Relaxed structures from a DFT study of interstitial H in amorphous In-Ga oxide (In:Ga = 2:1)

They can include metastable forms and reference structures, such as a clean host or a free molecule. Learned potentials proposed many of the starting structures, and made any amorphous part.

A periodic cell (Ga24HIn48O108, charge +1), relaxed in r2SCAN:
181
Lattice="13.2815 0 0 0 13.2815 0 0 0 13.2815" pbc="T T T"
Ga 7.076 12.004 0.13
O 3.251 0.598 0.168
O 5.445 3.875 0.22
O 8.276 4.943 0.183
O 12.657 9.236 0.204
In 0.157 11.164 0.222
In 8.611 1.485 0.268
Ga 1.731 1.676 0.276
In 9.968 6.244 0.267
In 3.642 11.949 0.349
O 8.841 12.666 0.299
In 12.006 0.819 0.518
In 4.906 1.838 0.511
In 3.295 8.633 0.529
In 3.227 4.887 0.587
O 6.885 7.733 0.61
Ga 12.7 4.192 0.678
O 4.365 6.673 0.717
O 0.059 2.43 0.759
O 2.155 10.642 0.891
O 2.881 2.898 1.228
O 5.503 12.055 1.157
Ga 6.965 4.282 1.279
O 10.424 1.79 1.365
O 12.259 6.852 1.507
In 8.507 8.738 1.471
O 11.74 12.282 1.588
O 7.614 2.592 1.747
O 7.686 10.705 1.654
O 4.601 9.266 1.997
In 11.92 8.82 2.104
In 9.574 11.798 2.107
O 9.649 6.895 2.282
O 2.042 8.07 2.263
O 11.983 4.302 2.362
In 5.574 7.358 2.379
O 5.097 1.425 2.548
O 2.571 5.121 2.526
O 10.077 9.73 2.596
O 6.599 5.448 2.655
O 13.264 10.41 2.67
In 5.821 10.773 2.779
In 2.075 10.06 2.937
In 10.734 2.831 3.125
O 8.825 0.118 3.226
In 7.044 1.181 3.212
Ga 2.737 3.303 3.166
Ga 12.412 11.926 3.349
O 2.328 1.361 3.44
In 11.43 6.019 3.396
Ga 2.575 6.719 3.397
O 7.242 8.222 3.376
O 3.594 11.438 3.635
In 8.255 6.268 3.721
In 3.999 0.179 3.772
O 9.641 4.636 3.907
O 4.32 6.944 4.021
O 6.209 12.61 3.999
O 12.283 1.671 4.089
O 11.883 8.087 4.14
O 10.777 11.655 4.188
O 1.237 3.441 4.299
O 4.228 3.697 4.292
O 0.503 12.622 4.349
Ga 0.827 1.513 4.488
O 1.347 6.557 4.76
In 10.285 9.474 4.79
O 5.82 10.099 4.792
O 6.946 2.419 4.881
O 9.963 2.176 5.043
O 1.85 9.758 4.996
In 9.714 0.024 5.076
In 5.088 5.437 5.248
Ga 7.263 8.862 5.17
Ga 0.812 4.853 5.344
O 12.262 5.255 5.265
O 8.999 7.769 5.272
Ga 5.171 2.533 5.377
In 8.524 3.676 5.495
O 7.221 5.461 5.495
O 8.261 10.504 5.478
Ga 6.754 11.773 5.542
In 0.273 8.204 5.588
Ga 0.957 11.356 5.628
O 4.486 0.889 5.685
In 3.838 10.648 5.662
Ga 11.824 1.884 5.932
O 12.779 10.257 5.867
O 0.44 1.519 6.339
O 11.152 0.272 6.526
H 12.121 10.545 6.528
O 8.173 12.807 6.519
O 2.342 12.019 6.618
O 5.091 3.659 6.842
O 3.809 6.011 6.805
O 6.754 8.133 6.807
Ga 11.486 5.687 6.881
O 11.927 7.543 6.917
O 4.122 9.137 6.949
O 10.447 10.052 6.883
O 5.415 11.68 6.874
O 9.742 5.064 6.952
O 1.273 4.471 7.084
In 8.278 6.677 7.105
O 11.649 3.221 7.255
Ga 8.952 11.092 7.293
Ga 3.225 7.639 7.39
O 1.416 7.922 7.384
O 8.334 2.833 7.519
In 4.696 0.197 7.715
In 1.278 0.232 7.808
In 3.244 4.268 7.892
Ga 10.946 8.712 8.033
O 2.999 1.354 8.121
In 5.859 9.588 8.073
O 13.101 11.962 8.12
Ga 9.986 3.448 8.154
In 8.338 0.741 8.363
O 6.247 1.385 8.525
In 0.088 3.384 8.511
In 6.492 3.567 8.467
O 9.563 7.64 8.549
O 7.696 10.505 8.483
In 11.498 13.263 8.54
O 12.232 5.534 8.609
O 7.269 5.583 8.603
O 9.731 12.163 8.69
In 0.133 7.252 8.872
O 10.216 1.626 9.017
O 3.995 7.556 9.108
O 13.179 1.24 9.249
O 12.341 9.073 9.21
O 2.044 3.432 9.435
O 4.742 4.506 9.421
In 5.675 6.487 9.527
O 4.91 10.459 9.645
In 0.31 10.772 9.735
O 9.951 4.133 9.867
O 4.368 13.11 9.917
O 2.192 10.009 9.957
O 6.645 8.374 10.149
In 2.979 1.527 10.229
O 1.482 6.425 10.173
O 7.869 0.02 10.284
In 8.417 11.336 10.312
Ga 3.409 11.479 10.283
O 1.687 12.731 10.291
In 8.642 7.96 10.405
O 6.777 3.237 10.615
O 12.683 3.788 10.572
O 9.69 9.735 10.631
In 11.356 5.521 10.675
In 2.765 8.074 10.662
In 6.16 1.032 10.779
In 10.944 2.436 10.874
Ga 0.376 0.566 11.163
In 1.435 4.48 11.156
Ga 5.058 4.056 11.347
O 9.377 6.273 11.337
Ga 5.569 9.858 11.256
In 8.295 4.406 11.418
O 12.214 7.315 11.353
O 4.519 2.218 11.468
O 6.14 5.74 11.481
O 12.563 11.003 11.518
O 11.867 0.777 11.672
O 1.509 2.022 11.688
O 3.392 4.827 11.835
In 11.338 9.236 11.786
O 7.011 10.859 11.905
O 9.227 2.563 11.962
O 4.633 8.37 11.968
O 4.042 10.934 11.95
O 1.87 8.074 12.499
Ga 5.721 7.012 12.713
O 11.358 4.835 12.804
O 6.568 0.695 12.881
In 0.155 7.142 13.089
O 0.901 5.108 13.177
O 9.901 8.36 13.191
O 0.622 13.197 13.152

A periodic cell (Ga24HIn48O108, charge +1), relaxed in HSE06:
181
Lattice="13.2815 0 0 0 13.2815 0 0 0 13.2815" pbc="T T T"
O 8.261 4.903 0.148
Ga 7.068 12.012 0.117
O 3.246 0.605 0.208
O 5.432 3.849 0.225
In 9.893 6.238 0.245
O 12.635 9.25 0.217
In 0.163 11.153 0.204
In 8.629 1.488 0.27
Ga 1.733 1.694 0.272
In 3.638 11.956 0.335
O 8.822 12.679 0.319
In 12.009 0.818 0.519
In 4.919 1.819 0.513
In 3.245 4.879 0.594
O 6.923 7.692 0.6
In 3.303 8.62 0.565
O 0.05 2.432 0.734
Ga 12.693 4.201 0.668
O 4.377 6.667 0.715
O 2.164 10.652 0.896
O 5.496 12.038 1.138
O 2.868 2.907 1.244
Ga 6.959 4.261 1.265
O 10.433 1.784 1.384
In 8.503 8.744 1.48
O 12.39 6.889 1.596
O 11.719 12.298 1.599
O 7.595 2.564 1.725
O 7.69 10.704 1.652
O 4.677 9.249 1.955
In 11.919 8.829 2.119
In 9.564 11.803 2.111
O 11.978 4.307 2.35
O 9.683 6.866 2.276
O 2.107 8.111 2.311
In 5.602 7.34 2.369
O 5.106 1.395 2.541
O 2.59 5.135 2.523
O 6.642 5.446 2.626
O 10.073 9.734 2.599
O 13.259 10.421 2.659
In 5.822 10.777 2.77
In 2.055 10.097 2.944
In 10.754 2.839 3.132
O 8.81 0.099 3.245
In 7.045 1.175 3.216
Ga 2.75 3.318 3.176
Ga 12.4 11.926 3.344
In 11.461 6.028 3.381
Ga 2.598 6.725 3.409
O 7.26 8.202 3.37
O 2.346 1.377 3.481
O 3.589 11.444 3.648
In 8.278 6.256 3.713
In 4.003 0.181 3.782
O 9.647 4.627 3.917
O 4.354 6.918 4.011
O 6.21 12.602 3.996
O 12.306 1.719 4.111
O 11.874 8.111 4.158
O 10.774 11.652 4.195
O 1.267 3.463 4.323
O 4.253 3.708 4.288
O 0.488 12.618 4.344
Ga 0.842 1.546 4.512
O 1.36 6.571 4.764
In 10.266 9.465 4.783
O 5.818 10.097 4.776
O 6.951 2.423 4.87
O 9.967 2.169 5.033
O 1.853 9.775 4.993
In 9.719 0.024 5.076
Ga 7.255 8.858 5.161
O 12.272 5.268 5.26
In 5.094 5.438 5.266
O 8.989 7.765 5.265
Ga 5.181 2.541 5.375
Ga 0.82 4.874 5.357
In 8.529 3.668 5.487
O 7.223 5.452 5.479
O 8.25 10.497 5.485
Ga 6.751 11.764 5.536
In 0.277 8.212 5.583
Ga 0.96 11.367 5.622
O 4.503 0.897 5.682
In 3.838 10.644 5.67
Ga 11.831 1.887 5.941
O 12.812 10.253 5.912
O 0.442 1.507 6.352
O 11.149 0.282 6.524
H 12.114 10.536 6.525
O 8.186 12.801 6.517
O 2.332 12.02 6.626
O 5.08 3.657 6.846
O 3.817 6.014 6.815
O 6.755 8.141 6.8
Ga 11.486 5.676 6.877
O 11.94 7.525 6.906
O 10.448 10.044 6.866
O 5.408 11.692 6.86
O 9.741 5.065 6.955
O 4.13 9.138 6.96
O 1.272 4.475 7.096
In 8.262 6.671 7.088
O 11.651 3.225 7.264
Ga 8.956 11.086 7.289
Ga 3.232 7.642 7.406
O 1.423 7.908 7.371
O 8.333 2.84 7.516
In 4.694 0.21 7.707
In 1.27 0.225 7.825
In 3.241 4.277 7.897
Ga 10.954 8.694 8.001
O 2.988 1.341 8.129
In 5.869 9.588 8.075
Ga 9.982 3.453 8.151
O 13.091 11.975 8.165
In 8.331 0.74 8.349
O 6.249 1.391 8.513
In 0.087 3.385 8.523
In 6.484 3.571 8.462
O 9.546 7.657 8.513
O 7.697 10.505 8.478
In 11.488 13.265 8.529
O 12.22 5.544 8.616
O 7.23 5.591 8.571
O 9.737 12.151 8.688
In 0.142 7.237 8.841
O 10.204 1.619 9.007
O 3.955 7.524 9.138
O 13.162 1.25 9.248
O 12.344 9.042 9.183
O 2.036 3.448 9.439
O 4.736 4.499 9.418
In 5.656 6.482 9.532
O 4.885 10.438 9.633
In 0.278 10.739 9.731
O 9.967 4.124 9.871
O 4.371 13.109 9.888
O 2.166 10.016 9.979
O 6.636 8.36 10.124
O 7.849 0.003 10.248
In 2.98 1.528 10.222
O 1.443 6.461 10.208
In 8.414 11.329 10.298
Ga 3.395 11.491 10.263
O 1.695 12.751 10.282
In 8.628 7.95 10.357
O 6.781 3.246 10.603
O 12.678 3.798 10.578
In 11.357 5.526 10.693
In 2.746 8.095 10.687
O 9.653 9.718 10.677
In 6.158 1.026 10.763
In 10.955 2.417 10.85
Ga 0.383 0.565 11.165
In 1.431 4.506 11.151
Ga 5.048 4.051 11.339
O 9.348 6.27 11.309
Ga 5.547 9.885 11.255
O 4.528 2.207 11.442
In 8.315 4.374 11.398
O 12.177 7.322 11.392
O 6.095 5.746 11.479
O 12.555 10.964 11.514
O 11.877 0.786 11.679
O 1.52 2.005 11.684
In 11.305 9.226 11.821
O 3.376 4.79 11.851
O 6.999 10.876 11.887
O 4.037 10.976 11.927
O 9.257 2.548 11.963
O 4.634 8.398 11.984
O 1.881 8.061 12.537
Ga 5.721 7.031 12.708
O 11.345 4.888 12.826
O 6.563 0.692 12.859
In 0.142 7.148 13.095
O 0.61 13.179 13.149
O 0.88 5.115 13.159
O 9.904 8.342 13.232

A periodic cell (Ga24HIn48O108, charge +1), relaxed in r2SCAN:
181
Lattice="13.2815 0 0 0 13.2815 0 0 0 13.2815" pbc="T T T"
O 10.084 8.422 0.086
O 12.751 9.163 0.141
O 3.258 0.591 0.205
O 8.309 4.936 0.2
In 0.159 11.128 0.243
Ga 7.081 12.017 0.156
In 8.615 1.5 0.272
Ga 1.73 1.655 0.261
O 5.447 3.884 0.252
In 10.007 6.253 0.273
O 8.838 12.687 0.331
In 3.654 11.938 0.395
In 12.007 0.794 0.507
In 4.915 1.836 0.527
In 3.288 4.886 0.586
O 6.974 7.705 0.6
In 3.32 8.638 0.563
Ga 12.697 4.17 0.662
O 4.42 6.675 0.725
O 0.066 2.404 0.758
O 2.171 10.623 0.913
O 2.862 2.892 1.238
O 5.516 12.11 1.195
O 10.45 1.85 1.322
Ga 6.984 4.3 1.295
O 12.19 6.731 1.382
In 8.52 8.761 1.527
O 11.704 12.281 1.57
O 7.611 2.599 1.749
O 7.685 10.723 1.671
In 11.765 8.727 1.944
O 4.711 9.259 1.935
In 9.548 11.815 2.155
O 9.658 6.887 2.284
O 2.099 8.088 2.298
In 5.626 7.361 2.381
O 12.178 4.226 2.462
O 2.63 5.127 2.518
O 13.194 10.362 2.528
O 5.05 1.501 2.596
O 6.637 5.452 2.686
O 10.076 9.747 2.676
In 5.812 10.789 2.8
In 1.978 10.084 2.968
In 10.721 2.809 3.112
Ga 2.75 3.288 3.142
O 8.813 0.188 3.231
In 7.017 1.213 3.221
Ga 12.357 11.816 3.318
H 0.296 3.771 3.414
In 11.44 5.982 3.38
Ga 2.635 6.725 3.404
O 7.272 8.243 3.39
O 2.304 1.404 3.558
O 3.575 11.452 3.591
In 4.006 0.181 3.799
In 8.292 6.306 3.753
O 9.677 4.63 3.873
O 4.374 6.942 4.028
O 11.917 7.968 3.998
O 6.185 12.648 4.011
O 12.303 1.649 4.063
O 1.035 3.618 4.066
O 10.725 11.722 4.162
O 0.481 12.484 4.319
O 4.096 3.709 4.401
Ga 0.757 1.107 4.472
O 1.41 6.568 4.772
O 5.801 10.114 4.797
O 6.922 2.487 4.864
In 10.542 9.507 4.871
O 9.986 2.202 5.043
O 1.877 9.74 5.016
In 9.674 0.046 5.1
Ga 7.334 8.925 5.175
O 12.288 5.26 5.292
In 5.117 5.453 5.277
O 9.054 7.814 5.28
Ga 5.152 2.548 5.398
Ga 0.83 4.926 5.394
In 8.537 3.693 5.497
O 7.255 5.481 5.508
In 0.264 8.198 5.527
O 8.215 10.596 5.502
O 12.62 10.089 5.567
Ga 6.712 11.796 5.559
O 4.496 0.897 5.713
In 3.78 10.649 5.651
Ga 0.748 11.207 5.758
Ga 11.847 1.897 5.913
O 0.462 1.454 6.278
O 11.158 0.293 6.504
O 2.229 11.974 6.562
O 8.14 12.872 6.552
O 3.809 6.019 6.812
O 6.796 8.18 6.807
O 5.137 3.686 6.856
O 9.762 5.061 6.947
Ga 11.489 5.72 6.89
O 11.921 7.559 6.895
O 10.334 10.041 6.923
O 5.367 11.691 6.881
O 1.347 4.324 7.016
O 4.114 9.147 6.956
In 8.319 6.72 7.098
O 11.686 3.208 7.252
Ga 8.902 11.112 7.305
Ga 3.215 7.651 7.393
O 1.4 7.892 7.371
O 8.357 2.84 7.521
In 1.307 0.208 7.788
In 4.734 0.21 7.751
In 3.286 4.269 7.9
Ga 10.982 8.761 8.008
O 13.132 11.918 8.045
O 3.013 1.342 8.129
Ga 10.018 3.443 8.149
In 5.846 9.604 8.071
In 8.36 0.753 8.398
In 0.106 3.368 8.518
In 6.538 3.592 8.482
O 7.652 10.564 8.524
In 11.516 13.229 8.496
O 6.264 1.411 8.56
O 12.286 5.522 8.588
O 7.3 5.619 8.604
O 9.64 7.615 8.554
O 9.733 12.174 8.705
In 0.137 7.272 8.895
O 10.254 1.63 9.011
O 4.002 7.552 9.106
O 13.2 1.201 9.222
O 12.338 9.082 9.243
O 2.061 3.44 9.433
O 4.77 4.516 9.425
In 5.692 6.503 9.529
O 4.89 10.457 9.659
In 0.32 10.781 9.721
O 9.956 4.145 9.862
O 4.377 13.116 9.945
O 2.188 9.991 9.992
O 6.652 8.383 10.13
In 2.999 1.532 10.232
O 1.499 6.425 10.172
O 7.889 0.035 10.318
In 8.643 7.945 10.345
In 8.433 11.346 10.341
Ga 3.402 11.479 10.308
O 1.687 12.693 10.274
O 6.793 3.258 10.631
O 12.696 3.771 10.562
In 11.369 5.503 10.665
In 2.798 8.068 10.675
O 9.661 9.714 10.707
In 6.176 1.047 10.801
In 10.948 2.43 10.882
Ga 0.385 0.53 11.157
In 1.455 4.487 11.152
Ga 5.08 4.067 11.346
O 12.238 7.279 11.321
Ga 5.574 9.884 11.269
In 8.317 4.423 11.439
O 9.405 6.312 11.375
O 4.529 2.232 11.482
O 6.165 5.751 11.487
O 12.573 11.008 11.515
O 11.88 0.771 11.665
O 1.517 1.99 11.674
O 3.412 4.827 11.834
In 11.38 9.22 11.754
O 9.212 2.549 11.939
O 7.009 10.883 11.925
O 4.67 8.385 11.978
O 4.048 10.95 11.975
O 1.953 7.974 12.526
Ga 5.765 7.037 12.717
O 11.329 4.746 12.803
O 6.569 0.717 12.899
In 0.194 7.105 13.052
O 0.631 13.169 13.149
O 0.907 5.067 13.163

A periodic cell (Ga24HIn48O108, charge +1), relaxed in HSE06:
181
Lattice="13.2815 0 0 0 13.2815 0 0 0 13.2815" pbc="T T T"
O 10.05 8.401 0.085
Ga 7.078 12.015 0.146
O 3.261 0.598 0.228
O 8.299 4.921 0.181
O 12.726 9.176 0.162
In 0.167 11.122 0.236
In 8.63 1.497 0.281
Ga 1.733 1.665 0.256
O 5.438 3.862 0.27
In 9.975 6.255 0.263
In 3.652 11.945 0.363
O 8.82 12.694 0.355
In 12.013 0.797 0.509
In 4.931 1.819 0.527
In 3.333 4.864 0.596
O 6.977 7.705 0.604
In 3.327 8.619 0.577
O 0.061 2.41 0.734
Ga 12.697 4.183 0.657
O 4.429 6.673 0.723
O 2.183 10.632 0.904
O 5.508 12.077 1.17
O 2.853 2.891 1.253
Ga 6.987 4.287 1.29
O 10.457 1.829 1.354
O 12.231 6.758 1.417
In 8.521 8.758 1.537
O 11.69 12.289 1.571
O 7.6 2.579 1.735
O 7.69 10.715 1.678
O 4.719 9.25 1.937
In 11.786 8.731 1.97
In 9.538 11.813 2.163
O 9.665 6.866 2.28
O 2.125 8.099 2.311
In 5.639 7.355 2.377
O 12.178 4.233 2.457
O 2.651 5.13 2.51
O 13.212 10.374 2.527
O 5.065 1.47 2.585
O 6.664 5.458 2.663
O 10.089 9.745 2.672
In 5.809 10.789 2.79
In 1.998 10.092 2.949
In 10.746 2.818 3.122
In 7.022 1.212 3.229
Ga 2.755 3.295 3.151
O 8.796 0.162 3.254
Ga 12.349 11.819 3.299
H 0.312 3.788 3.422
In 11.446 5.987 3.37
Ga 2.644 6.722 3.402
O 7.279 8.231 3.39
O 2.317 1.416 3.598
O 3.567 11.468 3.609
In 4.014 0.189 3.807
In 8.3 6.301 3.75
O 9.685 4.63 3.883
O 4.389 6.917 4.015
O 11.91 7.97 4.011
O 6.181 12.645 4.005
O 12.322 1.682 4.086
O 1.049 3.646 4.068
O 10.729 11.719 4.163
O 0.469 12.492 4.298
O 4.122 3.713 4.391
Ga 0.763 1.104 4.489
O 1.411 6.573 4.765
O 5.798 10.117 4.783
O 6.928 2.494 4.858
In 10.553 9.501 4.87
O 9.989 2.2 5.033
O 1.89 9.738 4.987
In 9.683 0.047 5.101
Ga 7.334 8.927 5.168
O 12.291 5.271 5.294
In 5.118 5.454 5.284
O 9.045 7.813 5.275
Ga 5.163 2.557 5.4
Ga 0.829 4.938 5.403
In 8.545 3.691 5.494
O 7.253 5.476 5.494
In 0.269 8.194 5.527
O 8.199 10.597 5.511
Ga 6.707 11.796 5.55
O 12.637 10.08 5.577
O 4.512 0.906 5.712
In 3.781 10.646 5.651
Ga 0.77 11.194 5.693
Ga 11.852 1.898 5.926
O 0.458 1.428 6.292
O 11.149 0.303 6.51
O 8.15 12.872 6.547
O 2.198 11.954 6.564
O 3.815 6.025 6.812
O 6.796 8.194 6.802
O 5.123 3.685 6.861
Ga 11.487 5.716 6.892
O 11.928 7.55 6.891
O 10.328 10.029 6.91
O 5.358 11.706 6.867
O 1.347 4.329 7.023
O 9.761 5.065 6.953
O 4.115 9.155 6.963
In 8.307 6.726 7.089
O 11.689 3.208 7.265
Ga 8.903 11.11 7.298
Ga 3.227 7.655 7.405
O 1.411 7.874 7.356
O 8.356 2.85 7.521
In 4.731 0.225 7.746
In 1.282 0.18 7.803
In 3.285 4.291 7.905
Ga 10.987 8.752 7.994
O 2.987 1.303 8.138
In 5.852 9.624 8.054
O 13.1 11.934 8.129
Ga 10.016 3.448 8.15
In 8.35 0.753 8.383
O 6.263 1.421 8.55
In 0.112 3.364 8.529
In 6.533 3.602 8.477
O 9.618 7.637 8.536
O 7.652 10.564 8.516
In 11.498 13.236 8.497
O 12.278 5.533 8.596
O 7.264 5.63 8.569
O 9.726 12.169 8.698
In 0.146 7.263 8.865
O 10.238 1.624 9.008
O 3.976 7.523 9.129
O 13.19 1.217 9.224
O 12.351 9.056 9.219
O 2.064 3.457 9.434
O 4.771 4.522 9.42
In 5.691 6.511 9.541
O 4.881 10.432 9.647
In 0.3 10.757 9.744
O 9.976 4.133 9.87
O 4.381 13.113 9.922
O 2.176 9.998 9.995
O 6.663 8.369 10.149
In 2.999 1.525 10.224
O 1.466 6.459 10.201
O 7.869 0.023 10.285
In 8.651 7.943 10.337
In 8.428 11.341 10.323
Ga 3.401 11.482 10.288
O 1.69 12.7 10.284
O 6.804 3.274 10.621
O 12.697 3.781 10.566
In 11.374 5.503 10.683
In 2.785 8.088 10.688
O 9.648 9.713 10.727
In 6.178 1.046 10.787
In 10.957 2.415 10.863
In 1.455 4.511 11.148
Ga 0.391 0.535 11.156
Ga 5.072 4.067 11.325
Ga 5.57 9.892 11.262
In 8.34 4.394 11.438
O 9.387 6.297 11.354
O 12.194 7.287 11.363
O 4.541 2.226 11.45
O 6.124 5.756 11.49
O 12.565 10.975 11.53
O 11.892 0.781 11.673
O 1.533 1.974 11.67
In 11.349 9.216 11.795
O 3.4 4.79 11.852
O 7.008 10.895 11.908
O 4.055 10.978 11.949
O 9.244 2.536 11.953
O 4.666 8.404 11.989
O 1.946 7.996 12.539
Ga 5.766 7.053 12.716
O 11.317 4.777 12.821
O 6.567 0.715 12.882
O 0.884 5.084 13.143
In 0.185 7.118 13.053
O 0.623 13.16 13.157

A periodic cell (Ga24HIn48O108, charge +1), relaxed in r2SCAN:
181
Lattice="13.2815 0 0 0 13.2815 0 0 0 13.2815" pbc="T T T"
O 3.264 0.572 0.084
O 5.438 3.851 0.22
O 8.257 4.977 0.195
O 12.702 9.214 0.244
Ga 7.092 11.966 0.159
In 8.597 1.468 0.276
Ga 1.719 1.638 0.27
In 10.006 6.23 0.276
In 3.677 11.935 0.336
O 8.838 12.653 0.345
In 0.15 11.186 0.366
In 12.004 0.828 0.548
In 4.9 1.815 0.509
In 3.32 8.604 0.457
In 3.24 4.844 0.56
O 6.854 7.771 0.624
Ga 12.702 4.202 0.655
O 4.371 6.641 0.717
O 0.058 2.449 0.752
O 2.183 10.634 0.862
O 2.888 2.848 1.205
O 5.522 12.051 1.186
Ga 6.96 4.265 1.282
O 10.407 1.775 1.373
O 12.195 6.81 1.438
In 8.514 8.711 1.516
O 11.73 12.273 1.623
O 7.686 10.675 1.691
O 7.617 2.581 1.761
O 4.525 9.268 2.025
In 11.911 8.785 2.111
In 9.573 11.758 2.147
O 2.022 8.001 2.174
O 11.966 4.284 2.341
O 9.639 6.863 2.294
In 5.556 7.356 2.381
O 5.113 1.405 2.543
O 2.566 5.06 2.487
O 6.573 5.432 2.657
O 10.087 9.705 2.651
O 0.024 10.398 2.656
In 5.816 10.755 2.795
In 2.168 9.985 2.879
In 10.741 2.803 3.135
Ga 2.724 3.257 3.144
In 7.061 1.155 3.22
O 8.839 0.076 3.269
Ga 2.558 6.666 3.331
O 2.322 1.315 3.407
In 11.418 5.986 3.393
O 7.232 8.189 3.385
Ga 12.418 11.897 3.364
O 3.617 11.431 3.643
In 8.242 6.228 3.715
In 4.012 0.166 3.761
O 9.617 4.586 3.891
O 4.287 6.916 3.994
O 6.22 12.599 4.02
O 12.271 1.599 4.08
O 11.913 8.04 4.117
O 10.817 11.607 4.248
O 1.211 3.384 4.262
O 4.212 3.656 4.28
O 0.525 12.573 4.345
Ga 0.822 1.458 4.463
O 1.336 6.475 4.689
O 5.853 10.085 4.801
O 6.938 2.388 4.891
In 10.386 9.42 4.897
O 1.953 9.691 4.925
O 9.973 2.132 5.057
In 9.739 13.257 5.112
In 5.079 5.402 5.202
Ga 7.311 8.849 5.167
Ga 0.772 4.795 5.308
O 12.221 5.186 5.253
O 9.019 7.741 5.267
Ga 5.159 2.504 5.377
In 8.533 3.635 5.493
O 7.21 5.419 5.481
O 8.286 10.487 5.522
Ga 0.996 11.241 5.538
In 0.349 8.125 5.557
Ga 6.781 11.759 5.554
O 4.451 0.868 5.687
In 3.864 10.633 5.655
Ga 11.826 1.838 5.938
O 12.883 10.135 5.97
O 0.442 1.464 6.311
O 8.178 12.792 6.55
O 11.168 0.23 6.579
O 2.264 11.937 6.662
O 5.068 3.625 6.84
O 3.856 6.002 6.787
O 6.767 8.104 6.79
O 9.765 5.056 6.929
Ga 11.48 5.8 6.856
O 12.079 7.552 6.908
O 5.426 11.671 6.884
O 1.28 4.435 7.037
O 4.157 9.151 6.967
O 10.426 9.986 6.988
In 8.26 6.621 7.071
O 11.635 3.131 7.283
Ga 8.971 11.073 7.333
Ga 3.286 7.628 7.377
O 1.501 7.907 7.359
O 8.333 2.834 7.521
Ga 12.121 10.2 7.641
In 4.678 0.185 7.712
In 1.217 0.172 7.78
In 3.236 4.288 7.878
In 5.908 9.579 8.036
O 2.95 1.261 8.142
H 9.958 8.351 8.111
Ga 9.988 3.475 8.16
O 12.905 11.846 8.296
In 8.311 0.749 8.373
O 6.219 1.375 8.523
In 0.07 3.428 8.49
In 6.479 3.557 8.453
O 9.553 7.563 8.514
O 7.749 10.43 8.52
In 11.433 0.086 8.628
O 12.214 5.51 8.586
O 7.284 5.552 8.602
O 9.73 12.169 8.722
In 0.04 7.33 8.751
O 10.145 1.67 9.1
O 4.065 7.563 9.097
O 12.667 9.305 9.149
O 13.166 1.237 9.202
O 2.04 3.426 9.412
O 4.74 4.521 9.407
In 5.723 6.479 9.549
O 5.132 10.43 9.694
O 9.932 4.177 9.872
O 4.354 13.073 9.935
O 2.361 10.057 9.995
O 1.414 6.45 10.078
In 0.498 10.894 10.056
In 2.945 1.494 10.231
O 6.728 8.303 10.253
In 8.428 11.329 10.334
Ga 3.657 11.381 10.306
O 1.572 12.777 10.336
O 7.831 13.276 10.277
In 8.741 7.99 10.414
O 6.771 3.225 10.597
O 12.684 3.798 10.557
In 11.371 5.566 10.637
In 2.756 8.021 10.598
O 9.741 9.767 10.674
In 6.16 1.044 10.79
In 10.912 2.531 10.945
In 1.43 4.522 11.11
Ga 0.32 0.653 11.156
Ga 5.042 4.039 11.31
O 12.197 7.385 11.315
Ga 5.708 9.728 11.303
O 4.5 2.211 11.434
In 8.264 4.44 11.422
O 9.4 6.288 11.355
O 6.168 5.686 11.493
O 11.835 0.835 11.686
O 1.495 2.045 11.686
O 12.537 11.067 11.682
O 3.392 4.846 11.805
O 4.651 8.287 11.946
In 11.337 9.281 11.878
O 9.17 2.589 11.986
O 7.099 10.798 11.961
O 4.198 10.862 12.006
O 1.867 8.092 12.431
Ga 5.749 6.955 12.728
O 11.352 4.795 12.759
O 6.563 0.679 12.882
O 0.898 5.127 13.142
In 0.161 7.16 13.062
O 9.917 8.365 13.245
O 0.609 13.231 13.23
